Relaxed surfaces of CaGa2Te2S2 (R-3m)

Miller indices refer to the conventional cell with roughly a = 4.0 Å, c = 39.9 Å. A slab's termination, or an adsorbate's site, needn't be the most stable one. Unless it was free, the lattice is the bulk crystal's, which may come from another functional.

A (0001) slab (1 Ca, 2 Ga, 2 S and 2 Te atoms), relaxed in r2SCAN+rVV10:
7
Lattice="4.1298 0 0 -2.0649 3.5765 0 0 0 24.7267" pbc="T T F"
Te 0 0 7.51
Ga 2.065 1.192 8.721
S 2.065 1.192 10.907
Ca 0 0 12.363
S 0 2.384 13.82
Ga 0 2.384 16.006
Te 0 0 17.217
